Relaxed structures: AgIn on amorphous Al2O3

The learned potential PET-MAD made the oxide and the electrode by melting and quenching. DFT then relaxed the atoms toward forces of 0.1 eV/Å.

A periodic stack of oxide and electrode (Ag28Al58In28O87), relaxed in r2SCAN:
201
Lattice="10.5 0 0 0 10.5 0 0 0 27.1157" pbc="T T T"
O 7.676 8.306 0.126
Al 10.013 3.233 0.397
O 2.041 5.851 0.52
O 7.062 5.571 0.689
Al 0.388 6.266 0.687
O 1.294 3.113 1.032
O 4.398 1.635 1.165
O 9.205 1.8 1.19
O 4.242 4.525 1.198
O 6.648 3.098 1.342
O 9.973 4.845 1.326
O 6.809 0.126 1.434
O 2.573 9.508 1.376
Al 10.081 0.261 1.544
Al 5.022 10.337 1.473
Al 7.54 1.662 1.767
Al 7.375 8.923 1.788
O 0.394 7.583 1.946
Al 4.989 3.087 1.98
Al 2.938 5.473 1.95
O 5.592 8.569 1.978
O 0.977 0.947 2.294
Al 7.08 5.813 2.447
O 9.09 9.52 2.381
Al 1.93 8.274 2.456
O 3.199 7.101 2.683
O 7.884 7.385 2.685
Al 1.447 2.792 2.781
Al 2.535 0.285 2.893
Al 9.665 4.626 3.061
Al 4.834 7.581 3.237
Al 9.535 7.818 3.189
O 4.311 10.491 3.158
O 7.946 4.497 3.254
O 2.216 4.559 3.299
O 5.58 5.981 3.351
O 7.568 1.766 3.482
O 2.672 1.905 3.693
O 10.441 3.182 3.68
O 5.409 3.337 3.671
O 9.931 6.119 3.826
O 1.705 9.414 3.829
Al 7.196 3.328 4.385
Al 4.961 4.711 4.768
O 4.863 8.479 4.76
Al 4.993 10.256 4.798
O 9.804 0.523 4.95
Al 8.036 0.884 4.939
O 9.987 8.246 4.922
Al 2.413 5.06 5.116
Al 10.194 2.294 5.247
Al 0.473 9.679 5.153
O 6.596 0.082 5.325
O 3.87 6.098 5.264
Al 2.869 2.127 5.442
Al 10.109 6.516 5.538
O 8.459 2.573 5.575
O 3.554 3.732 5.564
O 6.495 4.466 5.618
O 3.719 0.561 5.855
O 1.123 5.809 5.926
O 1.231 2.392 6.008
Al 4.58 7.452 6.195
O 8.84 5.951 6.584
O 1.249 9.941 6.678
Al 7.15 5.546 6.866
O 6.038 6.875 6.905
O 3.575 8.411 7.237
Al 2.935 10.02 7.156
In 0.037 0.465 8.453
Ag 1.268 3.241 8.607
In 9.846 5.389 8.684
In 2.111 6.929 8.82
In 6.517 1.563 9.004
Ag 6.871 4.361 9.217
Ag 5.628 6.915 9.237
In 3.172 1.294 9.418
In 3.752 4.403 9.418
In 9.354 8.525 9.357
Ag 9.104 2.698 9.52
Ag 1.545 9.251 10.371
Ag 8.056 6.501 10.75
Ag 6.712 9.105 10.681
In 4.088 8.155 11.254
In 0.488 3.887 11.356
Ag 0.143 0.939 11.526
Ag 7.738 1.111 11.616
Ag 5.488 5.324 11.636
In 4.999 2.342 11.68
In 0.269 6.921 11.654
Ag 8.011 3.948 11.919
Ag 2.709 5.64 12.008
Ag 3.025 0.329 12.056
Ag 9.014 9.102 12.323
In 7.569 6.829 13.444
In 6.024 9.83 13.388
In 2.121 8.526 13.504
In 1.643 2.312 13.619
In 4.711 6.999 13.905
In 4.012 4.069 13.971
In 9.277 0.899 14.087
In 6.761 2.549 14.15
Ag 10.293 7.447 14.442
Ag 4.062 1.196 14.523
In 9.167 4.469 14.645
Ag 1.376 5.019 14.617
Ag 8.083 9.017 15.232
Ag 1.435 0.05 15.481
Ag 6.476 5.166 15.503
Ag 3.897 9.109 15.707
Ag 0.071 2.579 16.12
Ag 6.234 0.377 16.161
Ag 3.679 5.853 16.309
Ag 4.937 3.022 16.502
Ag 8.656 6.711 16.698
In 5.972 7.607 16.814
In 1.059 6.593 16.971
In 8.982 0.415 17.091
In 7.646 3.079 17.226
In 2.336 3.562 17.597
In 3.818 0.76 17.792
Ag 1.095 0.884 18.228
In 9.878 4.553 18.213
Ag 2.502 8.795 18.185
In 10.229 8.72 18.511
O 2.621 3.693 19.947
O 3.793 8.404 20.14
Al 8.454 4.273 20.519
O 6.834 4.832 20.546
O 9.369 8.079 20.62
O 6.811 10.032 20.554
Al 1.717 2.349 20.704
Al 5.229 9.111 20.806
O 8.275 2.478 20.877
Al 2.392 5.131 20.872
O 1.525 6.707 20.864
O 6.267 7.594 20.88
O 0.258 3.321 21.052
Al 7.766 8.57 21.098
O 0.606 0.895 21.162
Al 5.778 5.926 21.271
Al 7.183 1.125 21.386
O 3.971 5.811 21.448
Al 2.904 7.795 21.518
Al 10.371 6.978 21.57
O 9.501 5.407 21.66
Al 9.731 1.872 21.757
O 2.743 1.682 22.142
O 5.772 1.717 22.115
O 1.898 9.106 22.161
O 8.634 0.463 22.308
O 4.65 9.62 22.341
Al 1.629 0.287 22.444
Al 0.124 4.326 22.644
O 1.88 4.694 22.571
Al 4.304 2.049 22.932
O 7.739 8.445 22.866
O 6.135 5.845 23.083
O 10.088 2.736 23.3
Al 3.367 5.316 23.304
O 3.024 7.238 23.312
O 0.189 7.36 23.343
O 4.493 3.793 23.355
Al 6.704 7.369 23.798
Al 1.568 8.475 23.827
Al 8.462 9.936 23.783
Al 5.198 9.987 23.92
Al 6.112 4.264 23.982
O 7.526 3.167 24.082
O 0.932 10.345 24.056
O 6.829 0.003 24.284
O 9.92 5.031 24.295
O 4.364 1.013 24.455
O 5.331 8.258 24.499
Al 9.546 6.765 24.691
Al 9.324 3.402 24.76
O 9.245 8.759 24.849
Al 7.331 1.561 24.906
O 9.001 0.95 24.992
O 3.387 5.601 25.046
O 7.669 6.674 25.108
Al 3.885 7.345 25.148
Al 0.214 0.668 25.528
O 2.528 8.541 25.473
O 5.834 4.546 25.725
O 0.316 2.603 25.903
O 6.326 2.046 26.217
O 3.544 3.077 26.185
Al 4.622 1.538 26.297
O 1.937 0.77 26.35
O 8.643 3.654 26.419
O 10.113 7.037 26.433
Al 4.191 4.896 26.466
O 4.889 6.791 26.589
Al 9.275 8.636 26.561
Al 1.977 2.508 26.653
Al 6.685 6.872 26.658
Al 2.791 9.783 26.742
O 4.499 10.228 26.794
Al 6.97 3.877 26.913
O 10.227 10.061 27.014

A periodic stack of oxide and electrode (Ag28Al58In28O87), relaxed in r2SCAN:
201
Lattice="10.5 0 0 0 10.5 0 0 0 27.9074" pbc="T T T"
Al 9.061 8.859 0.038
Al 0.84 0.576 0.055
O 6.549 3.607 0.25
O 3.869 4.386 0.321
O 9.319 4.745 0.348
Al 3.144 6.098 0.343
O 4.419 1.475 0.518
O 6.621 6.091 0.498
Al 6.162 1.922 0.587
Al 3.248 2.78 0.823
O 2.178 10.02 0.808
Al 3.974 10.213 0.802
O 1.467 6.131 1.014
Al 7.665 4.786 1.094
Al 1.512 8.174 1.067
Al 6.082 7.747 1.224
O 10.241 8.43 1.349
Al 10.482 5.425 1.542
O 4.391 6.873 1.519
O 0.192 1.276 1.693
O 5.354 9.577 1.747
O 6.577 1.566 2.236
O 2.78 2.595 2.527
O 9.325 6.388 2.46
O 8.456 9.913 2.491
O 0.603 4.21 2.635
Al 0.991 2.495 2.691
O 7.066 7.76 2.668
O 2.325 7.991 2.671
Al 6.705 10.315 2.748
O 7.773 4.288 2.753
Al 8.955 8.188 2.888
Al 9.686 0.589 3.194
Al 3.666 6.787 3.174
Al 7.061 2.846 3.561
O 3.075 5.168 3.609
Al 8.457 5.681 3.892
O 8.357 1.609 3.969
O 0.404 1.655 4.1
O 5.287 3.149 4.083
Al 3.475 3.375 4.096
Al 1.442 8.471 4.091
O 0.02 9.527 4.076
Al 1.207 5.075 4.229
O 6.346 9.708 4.335
O 4.623 7.53 4.5
Al 6.544 7.771 4.461
O 6.777 5.93 4.628
O 8.621 7.566 4.589
O 9.895 5.023 4.744
O 1.343 6.832 4.809
O 1.843 3.582 5.047
O 2.568 9.356 5.091
O 7.461 3.421 5.358
O 3.766 1.889 5.538
Al 0.789 2.283 5.696
Al 8.332 1.821 5.794
Al 5.419 2.602 5.869
Al 3.8 8.286 5.903
Al 3.083 0.344 6.018
Al 10.478 9.953 5.979
Al 6.799 4.932 6.067
Al 6.288 10.013 6.078
O 8.993 0.238 6.194
O 6.561 1.265 6.27
O 6.858 8.291 6.285
O 1.325 0.694 6.368
O 9.797 2.882 6.46
Al 9.707 4.685 6.474
Al 8.551 7.605 6.468
O 4.53 9.816 6.503
O 10.366 8.259 6.595
Al 1.187 6.976 6.657
O 5.441 4.122 6.801
O 8.263 5.738 6.801
O 2.828 7.438 7.055
O 0.56 5.468 7.199
In 4.975 4.543 9.191
In 8.005 8.511 9.261
In 2.951 7.87 9.537
In 3.982 1.778 9.629
In 1.417 0.172 9.725
In 6.962 0.826 9.943
In 0.296 5.042 9.874
Ag 0.196 7.886 9.902
Ag 5.596 7.037 10.359
Ag 4.748 9.722 10.701
In 8.072 5.793 10.925
In 9.416 1.947 10.967
Ag 1.589 2.969 11.154
In 2.814 5.632 11.617
Ag 6.902 3.321 11.765
Ag 10.068 9.758 11.944
In 7.287 9.019 12.103
In 2.806 0.533 12.268
Ag 3.995 3.219 12.608
In 0.226 6.961 12.645
In 5.631 0.996 12.915
Ag 9.466 4.236 12.895
Ag 5.465 5.592 12.907
In 4.367 8.207 13.082
Ag 0.5 1.398 13.475
Ag 8.217 1.586 13.745
Ag 1.576 4.215 13.91
In 7.917 6.878 13.912
Ag 1.644 9.093 13.988
In 7.045 4.038 14.648
In 9.523 9.844 14.825
Ag 6.682 9.616 14.876
In 2.74 6.586 14.961
Ag 4.213 4.196 15.347
In 2.548 1.892 15.356
Ag 10.017 5.807 15.457
In 9.919 2.94 15.595
Ag 5.629 6.717 15.602
In 3.918 9.818 15.675
Ag 5.661 1.688 15.826
Ag 8.373 7.905 16.594
In 0.811 8.116 16.678
Ag 1.539 4.465 16.81
Ag 6.24 4.109 17.373
Ag 8.154 2.044 17.64
In 6.39 9.752 17.638
Ag 2.099 0.066 17.797
Ag 3.487 2.711 17.921
Ag 9.767 10.205 17.88
In 3.791 5.614 17.974
Ag 3.865 8.399 18.233
Ag 0.441 2.26 18.261
In 6.533 6.802 18.391
In 9.004 4.599 18.692
In 5.704 2.132 19.453
Ag 7.693 0.256 19.776
O 3.772 8.726 20.796
O 0.46 2.561 20.938
O 6.809 7.439 20.927
O 1.864 5.313 21.105
O 0.897 9.935 21.328
Al 0.01 0.983 21.437
Al 5.194 7.938 21.397
O 9.062 0.007 21.491
O 6.304 3.25 21.463
O 4.76 6.035 21.633
O 9.751 7.373 21.656
Al 2.433 9.27 21.725
Al 0.708 6.444 21.811
Al 1.15 3.8 21.856
Al 6.035 4.862 22.06
Al 8.003 7.145 22.13
Al 3.31 5.231 22.214
Al 9.829 9.132 22.294
O 1.911 7.624 22.401
O 2.759 3.533 22.589
O 5.483 9.052 22.804
O 7.172 0.835 22.917
Al 6.2 2.311 22.998
O 0.347 5.083 23.029
O 7.382 5.655 22.99
O 8.22 8.539 23.186
O 2.73 10.238 23.233
O 10.383 1.39 23.309
O 5.153 4.092 23.5
O 4.741 1.413 23.681
Al 7.028 9.733 23.663
Al 8.649 1.453 23.759
O 0.224 9.329 23.845
Al 3.508 2.634 23.926
O 3.331 5.909 23.912
Al 4.409 9.996 23.914
O 7.67 2.991 23.988
Al 2.435 7.41 24.048
Al 1.195 0.368 24.25
Al 7.525 4.669 24.527
O 2.072 1.873 24.726
Al 0.207 5.508 24.742
O 3.537 8.498 24.848
O 8.42 0.24 25.036
Al 4.514 5.041 24.965
O 0.983 7.075 24.98
O 5.91 9.79 25.082
O 9.048 5.13 25.318
O 3.564 3.638 25.488
Al 0.186 8.713 25.496
O 6.18 4.922 25.706
O 0.839 4.361 25.993
O 1.052 10.245 26.034
Al 1.993 3.013 26.053
O 9.342 2.482 26.47
Al 3.801 8.032 26.485
Al 8.591 0.977 26.602
O 4.305 6.262 26.616
O 9.569 8.016 26.553
Al 9.673 4.107 26.659
Al 6.286 9.784 26.785
O 6.912 0.883 27.282
O 4.627 9.353 27.269
Al 5.562 5.01 27.438
O 2.499 7.714 27.552
O 9.578 0.037 27.688
O 1.876 2.24 27.654
O 7.221 8.702 27.875

A periodic stack of oxide and electrode (Ag28Al58In28O87), relaxed in r2SCAN:
201
Lattice="10.5 0 0 0 10.5 0 0 0 27.8635" pbc="T T T"
O 4.554 2.146 0.115
O 10.152 7.139 0.146
O 3.914 5.088 0.251
O 5.825 10.1 0.264
O 6.701 3.898 0.366
Al 5.736 8.403 0.476
O 0.378 1.407 0.638
Al 0.585 3.171 0.728
Al 5.031 3.788 0.673
O 7.438 7.89 0.855
Al 5.611 1.028 1.13
Al 2.338 5.068 1.071
O 0.416 9.345 1.191
O 4.349 8.056 1.449
Al 7.863 3.281 1.46
O 9.619 3.731 1.566
O 7.31 1.557 1.719
O 2.124 3.398 1.696
Al 0.228 7.639 1.891
O 1.548 6.338 1.966
Al 0.704 0.346 2.066
O 4.763 3.769 2.465
O 9.166 6.726 2.548
O 4.633 1.158 2.614
Al 7.563 7.506 2.681
O 2.219 0.763 2.819
Al 3.24 2.514 2.812
O 6.038 6.528 2.803
Al 7.998 0.452 2.938
O 7.682 4.298 2.921
Al 9.365 4.987 2.968
Al 4.489 7.442 3.044
O 9.782 0.488 3.09
O 7.414 9.273 3.169
Al 6.003 4.805 3.279
Al 3.685 10.496 3.545
O 0.772 7.943 3.708
O 3.498 6.177 3.78
Al 1.662 6.319 3.804
O 0.299 5.076 3.994
O 4.272 8.914 4.076
O 2.67 3.04 4.444
O 7.81 1.033 4.58
O 7.461 7.325 4.823
Al 9.814 0.565 4.904
O 6.093 4.813 4.996
Al 7.487 9.05 5.004
O 3.688 0.709 5.138
O 10.265 2.215 5.218
Al 0.109 8.517 5.31
O 9.118 9.503 5.362
O 0.919 10.159 5.508
O 8.797 4.879 5.577
O 1.861 6.084 5.604
Al 1.297 2.978 5.673
Al 3.605 5.918 5.67
Al 3.761 2.447 5.821
Al 0.085 5.609 5.842
Al 7.345 5.877 5.807
Al 4.635 8.9 5.961
O 6.239 9.884 5.978
Al 6.866 1.202 6.08
O 4.702 7.177 6.112
O 5.496 2.328 6.224
Al 2.388 0.205 6.318
Al 9.231 3.294 6.277
O 10.109 7.201 6.273
O 3.93 4.285 6.377
Al 5.673 4.087 6.589
O 2.272 1.937 6.744
O 0.351 4.06 6.71
O 8.042 2.227 6.915
O 3.368 9.479 7.041
O 6.728 5.239 7.357
In 1.406 6.556 9.115
In 8.994 7.671 9.255
In 3.217 9.109 9.413
Ag 7.853 10.281 9.47
In 7.117 5.42 9.62
In 7.217 2.483 9.72
In 0.251 9.995 9.68
In 3.864 3.664 10.104
Ag 4.966 0.928 10.231
Ag 2.117 1.393 10.426
Ag 4.081 6.44 10.445
In 6.014 8.414 10.454
In 0.83 3.898 11.319
Ag 9.997 6.316 11.562
In 8.943 1.165 11.713
Ag 8.433 3.901 11.945
In 8.69 8.705 12.114
In 1.989 7.795 12.203
Ag 6.405 5.721 12.417
In 3.612 10.405 12.525
In 5.812 2.575 12.611
Ag 0.819 10.344 12.554
Ag 6.466 10.34 12.645
Ag 2.964 2.655 12.799
In 3.48 5.325 12.939
Ag 4.801 7.922 13.069
Ag 0.163 2.323 13.612
In 9.794 4.993 14.174
In 10.349 7.81 14.361
Ag 7.129 4.076 14.688
Ag 7.445 8.852 14.897
In 2.189 1.038 15.113
Ag 1.851 4.066 15.074
Ag 7.006 1.257 15.204
In 5.759 6.557 15.237
Ag 9.747 10.474 15.17
In 4.512 2.961 15.263
Ag 2.856 6.748 15.272
In 4.783 9.924 15.254
In 9.412 2.736 16.052
Ag 8.415 6.424 16.192
In 1.449 8.887 16.578
In 0.885 5.742 17.119
Ag 4.426 5.016 17.209
Ag 4.043 8.007 17.465
Ag 8.772 8.96 17.5
Ag 7.333 4.13 17.614
Ag 3.37 0.273 17.687
Ag 0.445 0.775 17.713
Ag 2.308 3.012 17.788
Ag 7.986 1.172 17.968
In 5.145 2.389 18.232
In 6.478 6.919 18.241
In 5.98 9.837 18.591
Ag 9.966 3.219 18.775
In 9.272 6.12 18.999
O 3.551 7.457 20.674
O 5.332 10.021 20.835
O 8.906 2.889 21.026
O 1.947 4.795 20.985
Al 2.366 6.41 21.329
Al 4.081 8.913 21.403
O 6.013 2.491 21.503
O 0.785 7.301 21.495
O 2.492 9.87 21.537
O 0.856 2.016 21.567
Al 7.487 3.564 21.636
Al 8.761 6.533 21.646
O 7.352 5.368 21.689
Al 6.21 0.697 21.762
Al 0.959 8.998 21.836
O 10.203 10.228 21.756
Al 9.64 1.569 21.922
O 3.24 2.324 21.986
Al 1.773 3.464 21.975
O 7.924 0.609 22.08
O 8.155 8.085 22.076
Al 2.141 0.953 22.18
Al 4.664 3.169 22.447
O 4.711 4.884 22.489
Al 8.707 9.601 22.543
Al 6.269 5.302 23.093
O 4.473 8.502 23.107
O 2.465 6.479 23.193
O 9.588 6.093 23.257
O 5.484 0.505 23.379
O 7.196 3.713 23.497
Al 0.743 6.877 23.507
O 0.806 8.642 23.584
O 9.756 2.215 23.695
O 1.723 3.58 23.814
O 1.596 0.677 23.857
Al 3.938 6.978 24.03
O 4.632 3.002 24.303
O 5.855 6.535 24.262
O 9.085 9.875 24.276
Al 4.865 9.618 24.487
Al 8.388 2.907 24.583
Al 5.626 1.621 24.737
Al 0.899 2.131 24.694
Al 0.374 9.991 24.656
Al 3.137 3.839 24.905
Al 9.274 5.787 25.005
O 6.54 9.197 25.227
O 7.346 1.527 25.292
O 0.445 6.315 25.3
O 3.65 5.504 25.358
O 3.72 8.374 25.388
Al 6.586 7.454 25.541
O 4.536 0.562 25.631
O 8.972 4.197 25.563
Al 7.97 10.302 25.566
O 0.105 0.989 25.856
O 8.25 7.035 25.949
O 2.454 2.578 26.008
O 0.805 9.081 26.158
Al 2.485 8.841 26.6
Al 3.425 1.288 26.795
Al 3.97 6.365 26.868
Al 0.832 6.339 26.984
O 5.521 7.22 26.956
O 8.869 9.731 27.03
O 2.409 7.148 27.265
Al 0.255 10.419 27.316
O 2.519 10.422 27.387
Al 8.716 7.99 27.47
O 1.088 4.696 27.685

A periodic stack of oxide and electrode (Ag28Al58In28O87), relaxed in r2SCAN:
201
Lattice="10.5 0 0 0 10.5 0 0 0 28.5247" pbc="T T T"
O 7.62 9.516 0.034
O 4.23 2.774 0.111
Al 3.41 1.179 0.189
O 5.35 7.459 0.302
Al 9.029 5.214 0.36
Al 1.916 5.492 0.502
O 4.644 10.262 0.524
Al 5.87 3.117 0.621
O 8.442 3.468 0.57
Al 9.511 9.484 0.609
Al 3.879 8.54 0.653
O 0.903 9.497 0.68
O 6.741 1.609 0.923
O 0.203 5.099 0.917
Al 6.364 10.373 0.894
O 9.52 0.706 0.973
O 7.922 6.3 1.018
O 2.503 7.043 1.122
Al 0.909 0.739 1.422
Al 6.282 6.335 1.403
O 5.453 4.705 1.538
Al 8.496 1.976 1.651
O 2.79 1.179 2.014
O 2.336 4.458 1.982
O 9.263 8.544 2.066
O 0.169 2.368 2.386
Al 0.599 4.093 2.421
O 3.746 8.778 2.469
Al 3.976 4.629 2.585
O 6.541 9.585 2.553
Al 2.7 7.396 2.827
Al 7.779 8.322 3
O 6.564 6.987 3.085
O 0.579 10.448 3.185
O 7.834 1.87 3.259
O 3.95 6.219 3.372
Al 10.427 8.828 3.386
Al 3.431 1.798 3.517
Al 4.982 9.535 3.489
O 4.348 3.36 3.726
O 10.319 4.573 3.849
O 1.254 7.679 3.791
O 4.876 0.761 3.914
Al 0.436 1.521 3.966
Al 6.619 1.339 4.366
Al 5.34 6.77 4.369
O 8.925 8.457 4.403
O 1.978 2.299 4.485
O 5.038 8.416 4.842
O 7.159 0.03 5.415
O 9.985 1.198 5.371
O 5.651 5.39 5.414
O 1.993 5.459 5.417
Al 4.96 3.721 5.466
Al 9.992 4.806 5.519
O 6.33 2.609 5.594
Al 1.289 7.027 5.566
Al 2.111 3.753 5.757
O 10.098 6.54 5.961
O 8.351 4.464 6.069
Al 8.904 7.841 6.081
Al 8.666 0.299 6.186
O 3.622 3.368 6.426
O 0.465 3.547 6.479
O 7.345 7.225 6.521
O 1.514 8.463 6.465
Al 6.995 5.542 6.644
Al 7.496 3.083 6.874
O 9.376 9.346 6.895
Al 10.416 1.959 6.991
In 5.632 9.201 6.982
O 8.611 1.789 7.298
Al 0.624 9.389 7.635
O 0.826 0.664 7.671
O 6.558 4.264 7.777
Ag 4.716 10.324 9.434
In 2.255 1.201 9.517
In 10.082 7.875 9.878
Ag 2.327 8.786 9.968
In 6.096 4.375 10.147
In 3.017 4.309 10.624
In 7.232 9.636 10.56
Ag 0.499 2.947 10.728
Ag 4.588 6.866 10.655
Ag 7.414 6.861 10.654
In 9.835 0.409 10.959
Ag 6.083 1.736 11.196
Ag 9.844 5.579 11.4
Ag 2.001 6.608 11.938
In 8.523 3.18 12.165
In 4.005 10.042 12.151
In 1.217 9.203 12.538
Ag 9.002 8.091 12.768
In 3.409 2.328 13.071
In 5.991 8.197 13.075
In 1.015 4.237 13.211
In 7.372 5.628 13.245
In 7.635 0.43 13.345
Ag 0.521 1.422 13.353
In 4.219 5.248 13.476
Ag 6.041 3.081 13.753
Ag 3.305 7.792 14.304
Ag 10.184 9.686 14.905
In 2.429 10.493 14.998
In 9.535 6.597 15.255
Ag 7.587 8.945 15.336
Ag 9.278 1.924 15.528
Ag 1.992 5.565 15.489
Ag 1.725 2.721 15.607
Ag 7.494 4.229 15.839
Ag 4.918 9.474 15.9
In 5.922 6.706 15.961
In 6.618 1.267 16.17
Ag 4.574 4.162 16.333
In 1.57 8.073 16.678
Ag 10.199 4.369 16.809
Ag 3.9 1.495 16.861
In 9.259 8.514 17.546
Ag 3.676 6.471 17.688
Ag 7.962 5.95 18.021
In 2.306 3.86 18.215
In 0.05 1.964 18.259
In 7.716 2.993 18.416
In 6.373 8.633 18.407
Ag 3.608 9.207 18.446
Ag 0.824 9.706 18.945
Ag 8.409 0.284 19.024
Ag 5.625 0.843 18.988
In 5.008 3.659 19.439
In 2.79 1.108 19.577
O 8.903 5.805 20.264
Al 9.608 4.466 21.134
O 10.463 2.891 21.249
O 0.177 8.375 21.175
Al 9.642 7.007 21.275
O 8.737 0.471 21.497
O 2.212 1.246 21.811
Al 4.409 4.958 21.994
O 0.233 5.607 21.953
O 6.081 5.781 22.01
Al 9.092 2.037 22.097
Al 1.575 2.858 22.075
O 8.235 3.67 22.088
O 2.704 4.242 22.115
O 8.268 7.875 22.228
Al 8.68 9.624 22.576
O 3.521 6.465 22.659
Al 0.969 8.635 22.673
O 2.619 9.215 22.723
Al 6.939 4.511 22.933
Al 1.858 5.678 22.889
Al 6.82 7.098 22.937
Al 3.05 0.431 23.123
O 5.45 3.67 23.331
Al 3.786 8.021 23.535
O 5.604 8.22 23.52
O 10.241 9.588 23.568
O 0.954 3.269 23.672
O 1.139 7.176 23.671
O 7.481 10.104 23.798
O 9.171 1.878 23.865
O 3.294 1.971 23.988
O 7.449 5.81 24.121
O 4.143 10.115 24.344
Al 5.893 9.804 24.53
Al 4.913 2.481 24.562
Al 10.089 3.103 24.916
Al 2.322 3.311 24.894
O 2.142 5.226 24.889
Al 7.986 1.07 24.992
O 6.17 1.296 25.003
O 9.887 4.941 25.037
Al 0.536 6.334 25.161
O 3.341 7.852 25.25
O 9.608 7.497 25.289
Al 10.053 9.244 25.285
Al 8.473 6.096 25.608
O 3.972 3.412 25.755
O 1.042 2.445 25.915
O 8.651 10.122 25.975
O 8.594 2.496 26.083
Al 3.71 9.477 26.14
Al 2.964 6.322 26.211
O 0.968 9.855 26.224
O 5.508 9.081 26.256
O 4.742 5.975 26.544
O 7.352 7.303 26.527
O 1.29 6.92 26.741
O 3.298 0.613 26.827
Al 1.563 1.003 26.759
Al 5.661 7.401 26.966
Al 8.147 8.783 27.057
Al 4.41 4.205 27.234
O 8.636 5.12 27.163
Al 7.945 3.51 27.305
O 6.217 3.782 27.531
Al 1.147 8.56 27.629
O 3.02 8.632 27.644
O 2.834 5.009 27.654
O 9.765 8.443 27.71
O 1.59 1.437 28.444
